Relaxed point defects in BaSr2Mg2CuLiP4 (P3)

Each is one defect in a periodic cell, named by the atoms that it adds and removes. Nearby atoms may have rearranged, and its site needn't be the most stable one. Unless it was free, the lattice is the bulk crystal's, which may come from another functional.

Sr in place of one P atom (Ba9Cu9Li9Mg18P35Sr19, charge +3), loosely relaxed in r2SCAN:
99
Lattice="11.1529 6.4391 0 0 12.8783 0 0 0 15.8991" pbc="T T T"
Mg 0.066 4.17 0.005
Mg 5.017 4.286 0.927
Mg 8.674 6.376 0.926
Mg 4.962 8.54 0.921
Mg 1.334 10.704 0.869
Mg 4.976 12.779 0.862
Mg 8.672 15.012 0.924
Mg 1.339 6.547 0.986
Mg 8.524 10.722 0.989
Sr 1.543 1.571 1.241
P 2.479 4.317 1.644
P 9.87 8.606 1.639
P 9.956 12.813 1.626
P 6.205 6.436 1.7
P 2.51 8.596 1.701
P 6.165 10.694 1.704
P 6.139 14.939 1.694
P 10.031 17.178 1.695
Sr 3.747 6.447 3.734
Sr 0.035 8.554 3.706
Sr 7.403 8.568 3.697
Ba 3.724 10.722 3.75
Sr 7.433 12.839 3.738
Ba 7.466 17.147 3.729
Ba 11.151 10.724 3.766
Sr 3.918 15.133 3.927
Sr 10.961 19.198 3.98
P 1.312 2.088 5.733
P 1.24 6.433 5.836
Cu 6.213 6.456 5.846
Cu 2.456 8.552 5.84
P 4.985 8.568 5.825
P 1.231 10.652 5.846
Cu 6.224 10.669 5.84
P 8.655 10.672 5.832
Cu 2.52 12.904 5.797
P 4.963 12.878 5.837
Cu 9.945 12.877 5.843
P 8.729 14.968 5.837
Cu 2.509 4.272 5.851
P 4.983 4.265 5.869
P 8.616 6.453 5.873
Cu 9.791 8.575 5.85
Cu 6.253 14.993 5.887
Cu 9.971 16.989 5.889
Sr 0.017 4.253 7.956
Ba 3.739 6.42 7.973
Sr 0.035 8.528 7.99
Sr 7.428 8.561 7.983
Sr 3.733 10.703 7.968
Ba 0.021 12.85 7.97
Ba 7.459 12.83 7.976
Sr 3.751 14.993 7.984
Sr 7.466 17.149 7.979
Li 1.266 2.102 10.082
P 2.469 4.246 10.066
Li 4.991 4.265 10.06
Li 1.274 6.39 10.065
P 6.238 6.372 10.093
Li 8.695 6.404 10.064
Li 4.984 8.541 10.07
P 2.52 8.563 10.097
P 9.957 8.574 10.079
Li 1.266 10.688 10.084
P 6.191 10.688 10.084
Li 8.701 10.687 10.059
P 2.518 12.805 10.095
Li 4.986 12.835 10.086
P 9.959 12.795 10.087
P 6.241 15.013 10.073
Li 8.701 14.989 10.054
P 9.909 17.126 10.074
Sr 0.033 4.236 12.131
Sr 3.768 10.645 12.124
Sr 0.004 12.819 12.145
Ba 3.761 14.998 12.147
Sr 3.766 6.393 12.174
Ba 0.02 8.519 12.169
Ba 7.464 8.543 12.172
Sr 7.484 12.845 12.159
Sr 7.466 17.127 12.158
P 1.284 10.68 14.146
P 5.06 12.776 14.142
P 1.219 2.141 14.238
P 5.069 4.277 14.178
P 8.69 6.304 14.175
P 4.945 8.532 14.187
P 8.641 15.027 14.196
P 1.227 6.262 14.285
P 8.837 10.69 14.289
Mg 2.605 12.716 14.681
Mg 2.708 4.24 14.915
Mg 9.847 8.36 14.911
Mg 2.512 8.526 14.948
Mg 9.855 12.977 14.925
Mg 6.222 6.419 14.957
Mg 6.228 10.64 14.951
Mg 6.204 14.972 14.951
Mg 9.964 17.123 14.955

Sr in place of one P atom (Ba9Cu9Li9Mg18P35Sr19, charge -1, atomic moments summing to 0.6 μB), loosely relaxed in r2SCAN:
99
Lattice="11.1529 6.4391 0 0 12.8783 0 0 0 15.8991" pbc="T T T"
Mg 1.194 2.15 0.866
Mg 4.977 4.327 0.882
Mg 1.243 6.434 0.891
Mg 8.676 6.426 0.882
Mg 4.933 8.606 0.907
Mg 1.267 10.74 0.902
Mg 8.693 10.734 0.887
Mg 8.657 15.03 0.897
Mg 4.957 12.843 1
P 2.5 4.309 1.609
P 6.178 6.487 1.645
P 2.424 12.912 1.637
P 9.92 12.907 1.637
P 9.957 17.158 1.637
P 2.454 8.548 1.661
P 9.886 8.554 1.651
P 6.255 10.691 1.652
P 6.177 15.017 1.67
Sr 3.593 2.262 3.431
Ba 7.466 4.352 3.597
Sr 0.022 8.58 3.641
Sr 7.559 12.821 3.595
Sr 11.134 19.301 3.622
Ba 0.002 4.282 3.687
Sr 3.73 6.455 3.7
Sr 7.443 8.587 3.655
Ba 3.718 10.689 3.711
P 1.264 2.096 5.803
Cu 2.535 4.145 5.812
P 4.944 4.161 5.82
P 1.238 6.421 5.824
P 8.681 6.421 5.832
Cu 6.282 6.482 5.813
Cu 2.404 8.539 5.81
P 5.039 8.48 5.812
Cu 9.899 8.535 5.816
Cu 6.301 10.538 5.796
P 1.136 10.638 5.828
P 8.725 10.62 5.822
Cu 2.083 12.772 5.771
Cu 9.974 12.885 5.808
Sr 4.866 13.312 5.796
P 8.804 15.026 5.805
Cu 6.591 15.453 5.843
Cu 9.93 17.139 5.813
Ba 3.73 6.429 7.933
Sr 11.132 10.717 7.929
Ba 7.484 12.833 7.944
Sr 0.003 8.571 7.963
Sr 7.445 8.596 7.957
Sr 3.696 10.647 7.972
Ba -0.001 12.872 8.012
Sr 7.471 4.364 8.056
Sr 3.585 2.281 8.196
Li 4.927 12.871 9.863
P 2.43 4.303 10.128
Li 1.234 6.437 10.074
P 6.213 6.413 10.104
Li 8.681 6.461 10.14
P 2.489 8.597 10.078
Li 4.955 8.582 10.101
P 9.917 8.624 10.094
Li 1.235 10.73 10.113
P 6.159 10.719 10.117
Li 8.663 10.736 10.099
P 9.921 12.842 10.073
Li 8.656 15.017 10.08
P 6.201 15.066 10.073
P 9.866 17.168 10.104
Li 1.191 2.155 10.192
Li 4.964 4.325 10.166
P 2.448 12.853 10.176
Sr 3.705 6.456 12.212
Ba 7.428 8.594 12.196
Sr 3.729 10.762 12.182
Sr 11.137 10.753 12.199
Sr -0.001 12.869 12.231
Sr 7.391 12.876 12.181
Ba 3.742 14.991 12.207
Ba 11.144 15.017 12.18
Sr 7.438 17.164 12.212
P 1.191 2.157 14.159
P 4.981 4.327 14.168
P 1.252 6.411 14.167
P 8.685 6.399 14.174
P 4.91 8.599 14.174
P 1.263 10.756 14.173
P 8.695 10.768 14.166
P 4.971 12.838 14.222
P 8.626 15.026 14.175
Mg 2.489 4.287 14.913
Mg 6.186 6.47 14.934
Mg 2.464 8.582 14.943
Mg 9.89 8.579 14.929
Mg 9.909 12.896 14.93
Mg 9.934 17.155 14.937
Mg 6.21 10.724 14.961
Mg 2.477 12.892 14.951
Mg 6.172 15.003 14.964

Sr in place of one P atom (Ba9Cu9Li9Mg18P35Sr19, charge +2, atomic moments summing to 0.3 μB), relaxed in r2SCAN:
99
Lattice="11.1529 6.4391 0 0 12.8783 0 0 0 15.8991" pbc="T T T"
Mg 0.077 4.146 0.022
Mg 1.368 10.743 0.842
Mg 4.922 12.769 0.826
Mg 5.016 4.274 0.933
Mg 8.681 6.374 0.933
Mg 4.96 8.547 0.927
Mg 8.671 15.014 0.923
Mg 1.343 6.545 0.985
Mg 8.523 10.72 0.989
Sr 1.571 1.528 1.261
P 2.478 4.312 1.643
P 9.872 8.608 1.638
P 9.956 12.812 1.629
P 6.204 6.434 1.699
P 2.504 8.605 1.691
P 6.16 10.704 1.695
P 6.129 14.92 1.684
P 10.048 17.179 1.683
Sr 3.747 6.457 3.74
Sr 0.035 8.568 3.704
Sr 7.397 8.573 3.705
Ba 3.685 10.786 3.711
Sr 7.42 12.844 3.735
Ba 7.464 17.142 3.726
Ba 0.006 4.269 3.773
Sr 3.858 15.087 3.919
Sr 11.022 19.214 3.972
Cu 2.504 12.937 5.745
P 1.239 6.443 5.832
Cu 6.213 6.458 5.848
Cu 2.455 8.565 5.834
P 4.977 8.579 5.821
Cu 6.21 10.678 5.833
P 8.648 10.673 5.824
Cu 9.944 12.883 5.837
P 8.722 14.972 5.835
P 1.277 2.139 5.854
Cu 2.501 4.273 5.865
P 4.974 4.262 5.864
P 8.622 6.451 5.876
Cu 9.821 8.578 5.866
P 1.219 10.643 5.869
P 4.97 12.88 5.861
Cu 6.238 14.995 5.883
Cu 9.955 17.011 5.888
Sr 3.721 10.726 7.945
Sr 0.016 4.258 7.965
Ba 3.738 6.424 7.969
Sr 0.035 8.534 7.985
Sr 7.429 8.563 7.974
Ba 0.038 12.848 7.971
Ba 7.461 12.832 7.974
Sr 3.734 14.981 7.975
Sr 7.46 17.15 7.976
Li 1.268 2.106 10.068
P 2.472 4.254 10.087
Li 4.989 4.261 10.058
Li 1.274 6.393 10.068
P 6.239 6.373 10.095
Li 8.702 6.403 10.064
Li 4.98 8.548 10.061
P 2.52 8.561 10.098
P 9.956 8.572 10.098
Li 1.267 10.687 10.088
P 6.196 10.684 10.076
Li 8.703 10.685 10.06
P 2.522 12.805 10.099
Li 4.991 12.835 10.086
P 9.962 12.792 10.087
P 6.245 15.015 10.077
Li 8.702 14.988 10.054
P 9.907 17.123 10.078
Sr 0.038 4.229 12.142
Sr 3.77 10.65 12.127
Sr 3.77 6.392 12.176
Ba 0.013 8.513 12.168
Ba 7.457 8.542 12.174
Sr 0.019 12.814 12.155
Sr 7.49 12.843 12.154
Ba 3.765 14.988 12.151
Sr 7.47 17.125 12.16
P 1.288 10.667 14.108
P 5.082 12.762 14.093
P 5.073 4.271 14.181
P 8.69 6.298 14.177
P 4.945 8.528 14.193
P 8.644 15.025 14.199
P 1.22 2.125 14.254
P 1.231 6.252 14.287
P 8.845 10.684 14.292
Mg 2.625 12.7 14.715
Mg 2.709 4.22 14.917
Mg 9.856 8.35 14.914
Mg 2.506 8.525 14.942
Mg 6.234 10.644 14.943
Mg 9.86 12.97 14.929
Mg 6.202 14.954 14.946
Mg 9.979 17.119 14.949
Mg 6.222 6.416 14.962

Sr in place of one P atom (Ba9Cu9Li9Mg18P35Sr19, charge -2, atomic moments summing to 0.3 μB), loosely relaxed in r2SCAN:
99
Lattice="11.1529 6.4391 0 0 12.8783 0 0 0 15.8991" pbc="T T T"
Mg 1.196 2.151 0.872
Mg 4.979 4.329 0.876
Mg 1.245 6.436 0.891
Mg 8.674 6.419 0.898
Mg 4.934 8.605 0.911
Mg 1.266 10.743 0.908
Mg 8.698 10.735 0.894
Mg 8.66 15.035 0.898
Mg 4.961 12.851 1.027
P 2.5 4.311 1.599
P 6.175 6.485 1.644
P 2.423 12.913 1.643
P 9.927 12.908 1.628
P 6.183 15.029 1.635
P 9.962 17.156 1.641
P 2.454 8.548 1.659
P 9.889 8.553 1.652
P 6.26 10.685 1.65
Sr 3.615 2.278 3.434
Ba 7.452 4.325 3.619
Sr 7.568 12.838 3.571
Sr 11.127 19.296 3.635
Ba 0.001 4.281 3.693
Sr 3.73 6.457 3.703
Sr 0.02 8.587 3.651
Sr 7.444 8.581 3.654
Ba 3.713 10.692 3.71
Sr 4.915 13.261 5.73
P 1.255 2.098 5.811
Cu 2.53 4.15 5.8
P 4.926 4.169 5.795
P 1.226 6.427 5.825
P 8.673 6.419 5.838
Cu 6.276 6.475 5.811
Cu 2.4 8.545 5.813
P 5.044 8.481 5.812
Cu 9.892 8.537 5.817
Cu 6.31 10.517 5.78
P 8.718 10.622 5.82
P 1.13 10.651 5.836
Cu 2.094 12.78 5.772
Cu 9.963 12.894 5.809
P 8.768 15.014 5.777
Cu 9.914 17.126 5.823
Cu 6.541 15.428 5.912
Ba 3.73 6.425 7.923
Sr 11.136 10.724 7.919
Ba 11.137 6.435 8.006
Sr 7.446 8.593 7.952
Sr 3.703 10.668 7.955
Ba 7.469 12.862 7.953
Sr 11.143 15.008 7.954
Sr 3.659 2.271 8.149
Sr 7.445 4.324 8.055
Li 4.935 12.883 9.87
P 2.436 4.304 10.13
Li 1.239 6.438 10.07
P 6.208 6.413 10.106
Li 8.675 6.455 10.132
P 2.489 8.601 10.074
Li 4.951 8.585 10.09
P 9.918 8.625 10.099
Li 1.237 10.729 10.103
P 6.154 10.72 10.118
Li 8.66 10.747 10.08
P 9.927 12.847 10.082
Li 8.662 15.015 10.097
P 9.868 17.169 10.108
Li 1.206 2.157 10.158
Li 4.965 4.319 10.176
P 2.449 12.849 10.17
P 6.219 15.071 10.184
Sr 3.704 6.457 12.207
Ba 7.428 8.597 12.192
Sr 3.728 10.761 12.179
Sr 11.137 10.751 12.189
Sr 0 12.872 12.224
Sr 7.392 12.882 12.185
Ba 3.732 14.988 12.209
Ba 11.149 15.016 12.181
Sr 7.439 17.161 12.22
P 1.189 2.155 14.165
P 4.979 4.332 14.163
P 1.252 6.412 14.165
P 8.687 6.402 14.181
P 4.911 8.6 14.175
P 1.264 10.758 14.176
P 8.696 10.766 14.172
P 4.969 12.836 14.224
P 8.636 15.029 14.179
Mg 2.489 4.287 14.911
Mg 6.187 6.471 14.938
Mg 2.464 8.581 14.944
Mg 9.889 8.577 14.935
Mg 9.909 12.897 14.93
Mg 9.937 17.156 14.944
Mg 6.209 10.728 14.967
Mg 2.483 12.891 14.959
Mg 6.175 15.003 14.954

Sr in place of one Li atom (Ba9Cu9Li8Mg18P36Sr19, charge +1), loosely relaxed in r2SCAN:
99
Lattice="11.1529 6.4391 0 0 12.8783 0 0 0 15.8991" pbc="T T T"
Mg 1.22 2.157 0.922
Mg 4.974 4.302 0.928
Mg 1.243 6.419 0.878
Mg 4.941 8.599 0.934
Mg 1.257 10.744 0.919
Mg 8.69 10.746 0.925
Mg 4.953 12.862 0.928
Mg 8.658 15.031 0.921
Mg 8.681 6.417 0.956
P 2.509 4.303 1.634
P 2.446 8.541 1.641
P 9.918 12.913 1.633
P 6.179 6.476 1.701
P 9.889 8.555 1.697
P 6.236 10.734 1.69
P 2.457 12.916 1.679
P 6.174 14.992 1.683
P 9.958 17.165 1.692
Sr 3.711 2.147 3.649
Ba 0.015 4.304 3.674
Sr 3.704 6.438 3.683
Sr 11.151 6.44 3.691
Sr 7.429 8.589 3.669
Ba 3.709 10.715 3.669
Sr 7.438 12.881 3.679
Sr 11.151 15.019 3.656
Ba 7.444 17.162 3.684
P 1.269 2.135 5.793
Cu 2.507 4.234 5.802
P 4.936 4.254 5.795
P 1.211 6.466 5.812
Cu 6.213 6.473 5.795
P 8.649 6.462 5.816
Cu 2.431 8.59 5.803
P 4.987 8.581 5.808
Cu 9.861 8.582 5.795
P 1.216 10.699 5.804
Cu 6.213 10.695 5.783
P 8.656 10.698 5.807
Cu 2.485 12.901 5.778
P 4.935 12.895 5.768
Cu 9.924 12.911 5.806
Cu 6.155 15.02 5.782
P 8.706 15.017 5.816
Cu 9.929 17.141 5.803
Sr 7.427 4.291 7.912
Ba 3.719 6.444 7.897
Ba 11.149 6.448 7.916
Sr 7.427 8.594 7.919
Sr 11.149 10.719 7.89
Sr 3.731 10.771 7.908
Ba 7.395 12.881 7.914
Sr 3.74 14.973 7.898
Sr 11.149 15.037 7.908
P 2.522 4.095 9.884
Li 1.219 2.096 10.026
Li 4.968 4.281 10.018
Li 4.967 8.602 10.032
P 2.548 8.78 9.995
Li 8.646 10.722 10.031
Li 1.22 10.792 10.021
Li 8.642 15.041 10.027
P 9.855 17.186 10.032
P 6.197 6.408 10.086
Li 8.66 6.446 10.06
P 9.914 8.605 10.075
P 6.158 10.733 10.061
P 2.49 12.848 10.075
Li 4.955 12.883 10.071
P 9.785 12.852 10.064
P 6.213 15.052 10.073
Sr 1.317 6.41 10.824
Sr 0.004 0.005 12.198
Ba 3.718 2.148 12.17
Ba 7.428 8.61 12.191
Sr 3.723 10.762 12.17
Sr 7.415 12.883 12.184
Sr 7.43 17.162 12.18
Sr 10.98 10.499 12.319
Ba 11.014 15.262 12.263
Sr 4.058 6.462 12.386
P 1.276 6.399 14.013
P 1.189 2.135 14.198
P 5.009 4.319 14.208
P 8.693 6.403 14.198
P 4.942 8.603 14.219
P 1.259 10.783 14.197
P 8.681 10.754 14.21
P 4.971 12.847 14.189
P 8.622 15.041 14.199
Mg 2.5 4.275 14.917
Mg 2.467 8.593 14.921
Mg 9.909 12.901 14.911
Mg 6.246 6.458 15.016
Mg 9.877 8.548 15.002
Mg 6.206 10.74 14.973
Mg 2.49 12.901 14.962
Mg 6.175 15.003 14.966
Mg 9.914 17.187 14.999

Sr in place of one Cu atom (Ba9Cu8Li9Mg18P36Sr19, charge +1), relaxed in r2SCAN:
99
Lattice="11.1529 6.4391 0 0 12.8783 0 0 0 15.8991" pbc="T T T"
Mg 1.218 2.153 0.922
Mg 4.967 4.297 0.883
Mg 1.245 6.416 0.892
Mg 8.662 6.416 0.892
Mg 4.937 8.589 0.894
Mg 1.254 10.745 0.917
Mg 8.687 10.74 0.892
Mg 4.952 12.855 0.921
Mg 8.652 15.034 0.883
P 6.168 6.468 1.643
P 9.899 12.915 1.635
P 6.17 14.994 1.645
P 2.519 4.286 1.662
P 9.88 8.549 1.665
P 2.453 8.555 1.659
P 6.23 10.721 1.656
P 2.453 12.916 1.711
P 9.947 17.165 1.652
Sr 3.745 2.179 3.641
Sr 11.089 6.431 3.644
Sr 7.422 8.588 3.638
Ba 11.133 10.758 3.645
Sr 7.489 12.876 3.625
Sr 11.126 14.986 3.618
Ba 7.433 17.164 3.643
Sr 3.709 6.449 3.663
Ba 3.725 10.708 3.664
P 5.205 12.923 5.641
P 1.067 10.512 5.747
Cu 2.462 4.345 5.8
P 4.945 4.291 5.792
P 1.224 6.461 5.819
Cu 6.197 6.466 5.781
P 8.62 6.473 5.759
Cu 2.416 8.539 5.798
P 4.994 8.576 5.814
Cu 9.84 8.634 5.792
Cu 6.257 10.701 5.777
P 8.652 10.701 5.82
Cu 9.925 12.916 5.806
P 8.685 15.028 5.828
Cu 6.247 15.051 5.783
Cu 9.857 17.086 5.779
P 1.162 2.327 5.854
Sr 2.536 12.813 6.528
Sr 7.429 4.304 7.942
Sr 7.438 8.582 7.936
Sr 11.129 10.777 7.929
Ba 7.45 12.88 7.94
Sr 11.133 15.002 7.933
Ba 3.724 6.445 7.954
Ba 10.854 6.441 8.006
Sr 3.873 2.448 8.06
Sr 3.905 10.411 8.128
P 2.549 12.858 9.672
Li 1.25 2.148 9.913
Li 1.261 10.758 9.975
Li 4.983 12.883 9.968
P 2.464 4.305 10.099
Li 1.249 6.445 10.102
P 6.227 6.409 10.075
P 2.523 8.605 10.126
P 9.937 8.61 10.106
P 6.181 10.715 10.104
Li 8.688 10.736 10.098
P 9.938 12.853 10.073
Li 8.68 15.034 10.093
P 6.221 15.075 10.092
P 9.88 17.184 10.103
Li 4.993 4.352 10.224
Li 8.634 6.442 10.197
Li 5.006 8.518 10.243
Sr 0.013 4.286 12.189
Sr 3.698 6.429 12.248
Sr 11.132 6.445 12.226
Ba 0.003 8.594 12.192
Ba 7.453 8.594 12.227
Sr 3.735 10.72 12.226
Sr 7.44 12.879 12.206
Ba 3.692 14.986 12.17
Sr 7.446 17.158 12.226
P 4.966 4.303 14.145
P 1.198 2.133 14.181
P 1.258 6.398 14.175
P 8.698 6.397 14.17
P 4.909 8.588 14.164
P 1.271 10.781 14.171
P 8.702 10.767 14.175
P 4.96 12.833 14.174
P 8.632 15.025 14.167
Mg 2.486 4.27 14.943
Mg 6.189 6.446 14.927
Mg 2.454 8.579 14.945
Mg 6.213 10.722 14.946
Mg 9.919 12.898 14.928
Mg 6.173 15.005 14.934
Mg 9.933 17.154 14.942
Mg 9.899 8.579 14.951
Mg 2.479 12.899 14.974

Mg in place of one P atom (Ba9Cu9Li9Mg19P35Sr18, charge +1), relaxed in r2SCAN:
99
Lattice="11.1529 6.4391 0 0 12.8783 0 0 0 15.8991" pbc="T T T"
Mg 1.218 2.155 0.893
Mg 4.977 4.307 0.895
Mg 1.249 6.424 0.894
Mg 8.679 6.423 0.881
Mg 4.945 8.601 0.9
Mg 8.698 10.734 0.885
Mg 1.262 10.751 0.904
Mg 4.963 12.853 0.924
Mg 8.661 15.034 0.896
P 2.517 4.301 1.656
P 6.18 6.481 1.656
P 2.461 8.56 1.676
P 9.892 8.55 1.656
P 6.245 10.725 1.669
P 2.469 12.921 1.689
P 9.918 12.913 1.651
P 6.172 14.987 1.693
P 9.961 17.169 1.658
Sr 3.641 2.236 3.598
Ba 7.46 4.33 3.613
Sr 0.004 8.587 3.635
Sr 7.448 8.583 3.631
Sr 7.566 12.832 3.605
Ba 0.002 4.283 3.67
Sr 11.146 6.446 3.661
Sr 3.724 6.452 3.668
Ba 3.71 10.695 3.678
P 1.218 2.143 5.819
P 4.925 4.237 5.8
Cu 2.478 4.272 5.809
P 8.654 6.437 5.818
P 1.22 6.455 5.814
Cu 6.244 6.501 5.812
P 4.992 8.533 5.814
Cu 2.417 8.559 5.809
Cu 9.893 8.573 5.813
Cu 6.321 10.589 5.76
P 8.699 10.636 5.813
P 1.18 10.668 5.824
Mg 4.95 12.842 5.829
Cu 2.315 12.923 5.843
Cu 9.957 12.911 5.806
P 8.706 15.01 5.814
Cu 6.365 15.296 5.816
Cu 9.926 17.162 5.815
Sr 11.136 10.716 7.946
Sr 3.614 2.241 8.013
Sr 7.45 4.339 8.022
Ba 3.714 6.434 7.963
Ba 11.129 6.445 7.988
Sr 7.447 8.586 7.964
Sr 3.656 10.628 8.003
Ba 7.522 12.84 7.978
Sr 11.15 15.021 7.974
P 6.147 10.729 10.04
Li 4.945 12.878 10.017
P 6.196 15.045 10.019
Li 1.215 2.145 10.127
P 2.431 4.29 10.078
Li 4.954 4.302 10.11
Li 1.234 6.43 10.089
P 6.21 6.405 10.088
Li 8.675 6.449 10.132
P 2.484 8.603 10.078
Li 4.956 8.573 10.104
P 9.923 8.614 10.094
Li 1.223 10.738 10.111
Li 8.673 10.724 10.113
P 2.487 12.842 10.077
P 9.926 12.844 10.075
Li 8.658 15.028 10.094
P 9.867 17.165 10.083
Sr 0.001 4.295 12.204
Sr 7.431 4.291 12.208
Sr 3.715 6.439 12.216
Ba 7.423 8.601 12.196
Sr 3.719 10.744 12.202
Sr 0.004 12.875 12.223
Sr 7.416 12.878 12.211
Ba 3.724 15.017 12.194
Ba 11.148 15.033 12.198
P 1.2 2.148 14.177
P 4.982 4.323 14.177
P 1.261 6.406 14.176
P 8.691 6.402 14.166
P 4.913 8.592 14.178
P 1.266 10.77 14.183
P 8.698 10.769 14.169
P 4.975 12.841 14.192
P 8.627 15.026 14.178
Mg 2.496 4.281 14.934
Mg 6.195 6.461 14.935
Mg 2.463 8.585 14.941
Mg 9.896 8.577 14.932
Mg 6.212 10.723 14.947
Mg 9.918 12.898 14.933
Mg 9.931 17.16 14.937
Mg 2.488 12.9 14.952
Mg 6.175 15.011 14.953

Mg in place of one P atom (Ba9Cu9Li9Mg19P35Sr18, charge +3), loosely relaxed in r2SCAN:
99
Lattice="11.1529 6.4391 0 0 12.8783 0 0 0 15.8991" pbc="T T T"
Mg 1.213 2.161 0.883
Mg 4.977 4.315 0.879
Mg 1.24 6.421 0.875
Mg 8.674 6.422 0.863
Mg 4.945 8.59 0.878
Mg 8.7 10.74 0.877
Mg 1.245 10.75 0.881
Mg 4.96 12.862 0.924
Mg 8.661 15.045 0.882
P 2.513 4.308 1.65
P 9.915 12.919 1.649
P 6.175 6.48 1.652
P 2.451 8.552 1.658
P 9.89 8.556 1.652
P 6.243 10.735 1.696
P 2.464 12.92 1.703
P 6.173 14.993 1.696
P 9.956 17.171 1.654
Sr 3.646 2.274 3.524
Sr 7.581 12.872 3.546
Ba 7.454 4.333 3.602
Sr 3.707 6.436 3.633
Sr 11.106 6.449 3.584
Sr 7.455 8.548 3.552
Sr 0 8.58 3.608
Ba 3.674 10.63 3.578
Ba 0.013 4.287 3.65
P 1.297 2.141 5.81
P 4.933 4.249 5.817
Cu 2.504 4.286 5.813
P 1.223 6.455 5.819
Cu 6.253 6.516 5.818
P 8.655 6.452 5.815
Cu 2.422 8.565 5.821
P 4.945 8.557 5.831
Cu 9.829 8.559 5.811
Cu 6.389 10.359 5.826
P 1.217 10.667 5.826
P 8.671 10.707 5.802
Cu 2.144 12.854 5.821
Cu 9.96 12.941 5.808
P 8.719 15.023 5.812
Cu 6.362 15.287 5.826
Cu 9.923 17.187 5.815
Mg 4.923 12.925 5.86
Ba 3.712 6.426 8.006
Ba 11.099 6.445 8.048
Sr 11.152 10.727 7.986
Ba 7.55 12.859 8.048
Sr 11.149 15.022 8.015
Sr 3.628 2.288 8.111
Sr 7.448 4.337 8.054
Sr 7.456 8.54 8.084
Sr 3.635 10.578 8.114
P 6.149 10.726 10.025
P 2.505 12.849 10.029
Li 4.959 12.877 10.04
P 6.194 15.05 10.02
P 2.427 4.296 10.094
Li 1.237 6.437 10.135
P 6.215 6.409 10.103
P 2.482 8.601 10.105
P 9.923 8.622 10.102
P 9.931 12.851 10.082
Li 8.659 15.042 10.139
P 9.87 17.167 10.093
Li 1.21 2.149 10.16
Li 4.963 4.317 10.163
Li 8.679 6.438 10.204
Li 4.956 8.561 10.164
Li 1.214 10.745 10.162
Li 8.681 10.73 10.153
Sr 0 4.299 12.234
Sr 7.431 4.294 12.233
Sr 3.711 6.442 12.246
Ba 7.423 8.608 12.224
Sr 3.726 10.752 12.227
Sr 7.416 12.884 12.238
Ba 3.727 15.01 12.21
Ba 11.141 15.031 12.224
Sr 0 0.005 12.25
P 1.202 2.147 14.179
P 4.979 4.322 14.174
P 1.256 6.404 14.175
P 8.69 6.405 14.163
P 4.912 8.601 14.178
P 1.267 10.776 14.177
P 8.69 10.774 14.176
P 4.975 12.843 14.201
P 8.62 15.028 14.178
Mg 2.494 4.282 14.929
Mg 6.193 6.462 14.927
Mg 2.459 8.585 14.928
Mg 9.895 8.583 14.929
Mg 9.913 12.903 14.925
Mg 9.927 17.16 14.931
Mg 6.208 10.73 14.955
Mg 2.49 12.902 14.955
Mg 6.172 15.014 14.955

Mg in place of one P atom (Ba9Cu9Li9Mg19P35Sr18, charge -1, atomic moments summing to 0.7 μB), loosely relaxed in r2SCAN:
99
Lattice="11.1529 6.4391 0 0 12.8783 0 0 0 15.8991" pbc="T T T"
Mg 1.219 2.154 0.911
Mg 4.973 4.307 0.909
Mg 1.241 6.422 0.912
Mg 8.675 6.422 0.911
Mg 4.939 8.602 0.92
Mg 1.261 10.748 0.919
Mg 8.688 10.739 0.907
Mg 8.655 15.038 0.91
Mg 4.957 12.861 0.954
P 2.515 4.296 1.669
P 6.178 6.479 1.672
P 2.453 8.555 1.678
P 9.888 8.553 1.676
P 6.241 10.72 1.669
P 2.451 12.915 1.671
P 9.903 12.915 1.667
P 6.177 15.007 1.669
P 9.956 17.17 1.675
Sr 0.009 0.005 3.7
Sr 3.684 2.178 3.665
Ba 0.001 4.286 3.693
Ba 7.443 4.303 3.67
Sr 3.724 6.455 3.7
Sr 0 8.592 3.668
Sr 7.429 8.591 3.683
Ba 3.732 10.732 3.737
Sr 7.484 12.859 3.678
P 1.206 2.164 5.838
Cu 2.477 4.276 5.817
P 4.936 4.29 5.808
P 8.655 6.446 5.834
P 1.216 6.457 5.828
Cu 6.209 6.46 5.82
P 5.001 8.512 5.823
Cu 2.41 8.555 5.82
Cu 9.897 8.584 5.829
Cu 6.284 10.602 5.801
P 8.701 10.641 5.83
P 1.168 10.666 5.83
Cu 2.342 12.917 5.811
Cu 9.953 12.911 5.817
P 8.727 15.037 5.824
Cu 9.93 17.139 5.824
Mg 4.948 12.892 5.862
Cu 6.303 15.222 5.85
Sr 7.433 8.593 7.943
Sr 3.687 10.679 7.946
Sr 11.135 10.719 7.942
Ba 7.463 12.856 7.929
Sr 3.668 2.204 7.959
Sr 7.436 4.303 7.982
Ba 3.715 6.441 7.956
Ba 0.014 12.88 7.96
Sr 11.143 15.026 7.956
Li 4.939 12.885 9.936
Li 1.227 2.146 10.107
P 2.435 4.292 10.088
Li 4.957 4.298 10.105
Li 1.236 6.436 10.082
P 6.21 6.407 10.091
Li 8.678 6.447 10.093
P 2.488 8.606 10.088
Li 4.955 8.587 10.093
P 9.924 8.616 10.094
Li 1.23 10.735 10.099
P 6.155 10.726 10.102
Li 8.665 10.738 10.089
P 2.467 12.842 10.137
P 9.931 12.844 10.093
Li 8.663 15.018 10.083
P 6.216 15.061 10.11
P 9.869 17.168 10.081
Sr 3.714 6.441 12.21
Ba 7.426 8.592 12.196
Sr 11.15 10.736 12.194
Sr 3.726 10.756 12.186
Sr 0.003 12.875 12.213
Sr 7.401 12.881 12.187
Ba 3.727 15.008 12.186
Ba 11.146 15.031 12.193
Sr 7.434 17.169 12.2
P 1.195 2.154 14.185
P 4.977 4.33 14.183
P 1.255 6.404 14.183
P 8.691 6.404 14.188
P 4.91 8.592 14.187
P 1.263 10.765 14.188
P 8.697 10.767 14.182
P 4.972 12.843 14.208
P 8.632 15.03 14.186
Mg 2.493 4.282 14.948
Mg 9.911 12.899 14.946
Mg 6.193 6.463 14.952
Mg 2.459 8.58 14.953
Mg 9.896 8.58 14.952
Mg 6.209 10.725 14.959
Mg 2.48 12.899 14.96
Mg 6.175 15.016 14.959
Mg 9.932 17.161 14.954
